Relaxed crystal structures

CaSc2Te4 (P2/m), relaxed in r2SCAN+rVV10:
{"group": "P2/m", "cell": {"a": 7.175, "b": 4.211, "c": 7.577, "beta": 107.71}, "sites": [["Ca", "1a", 0, 0, 0], ["Sc", "1f", 0, 0.5, 0.5], ["Sc", "1g", 0.5, 0, 0.5], ["Te", "2m", 0.2457, 0, 0.7289], ["Te", "2n", 0.2647, 0.5, 0.2661]]}

Sc2SnSe4 (Pnma), relaxed in r2SCAN+rVV10:
{"group": "Pnma", "cell": {"a": 12.315, "b": 3.889, "c": 14.154}, "sites": [["Sn", "4c", 0.2647, 0.25, 0.1821], ["Sc", "4c", 0.0585, 0.25, 0.3859], ["Sc", "4c", 0.0834, 0.25, 0.9121], ["Se", "4c", 0.0901, 0.25, 0.5728], ["Se", "4c", 0.2955, 0.25, 0.8412], ["Se", "4c", 0.3761, 0.25, 0.5356], ["Se", "4c", 0.461, 0.25, 0.2841]]}

Sc2TeI4 (Im-3m), relaxed in r2SCAN+rVV10:
{"group": "Im-3m", "cell": {"a": 11.69}, "sites": [["Te", "6b", 0, 0.5, 0.5], ["Sc", "12d", 0.25, 0, 0.5], ["I", "24h", 0, 0.254, 0.254]]}

Sc2TeI4 (C2/m), relaxed in r2SCAN+rVV10:
{"group": "C2/m", "cell": {"a": 29.249, "b": 4.12, "c": 8.544, "beta": 98.93}, "sites": [["Sc", "4i", 0.0926, 0, 0.784], ["Sc", "4i", 0.2969, 0, 0.8962], ["Te", "4i", 0.198, 0, 0.8619], ["I", "4i", 0.0006, 0, 0.7524], ["I", "4i", 0.4003, 0, 0.9592], ["I", "4i", 0.1022, 0.5, 0.5585], ["I", "4i", 0.3, 0.5, 0.6593]]}

BeSc2Te4 (Pnma), relaxed in r2SCAN+rVV10:
{"group": "Pnma", "cell": {"a": 14.28, "b": 8.253, "c": 6.691}, "sites": [["Sc", "4a", 0, 0, 0], ["Sc", "4c", 0.2528, 0.25, 1.0053], ["Be", "4c", 0.0856, 0.25, 0.394], ["Te", "4c", 0.0873, 0.25, 0.7567], ["Te", "4c", 0.4248, 0.25, 0.2407], ["Te", "8d", 0.1653, 0.0088, 0.2555]]}

MgSc2Te4 (Pnma), relaxed in r2SCAN+rVV10:
{"group": "Pnma", "cell": {"a": 14.473, "b": 8.359, "c": 7.074}, "sites": [["Sc", "4a", 0, 0, 0], ["Sc", "4c", 0.2577, 0.25, 0.0071], ["Mg", "4c", 0.0914, 0.25, 0.4052], ["Te", "4c", 0.0878, 0.25, 0.789], ["Te", "4c", 0.4172, 0.25, 0.257], ["Te", "8d", 0.1716, -0.0099, 0.2279]]}

BeSc2Se4 (Fd-3m), relaxed in r2SCAN:
{"group": "Fd-3m", "origin": 2, "cell": {"a": 10.711}, "sites": [["Be", "8a", 0.125, 0.125, 0.125], ["Sc", "16d", 0.5, 0.5, 0.5], ["Se", "32e", 0.2485, 0.2485, 0.2485]]}
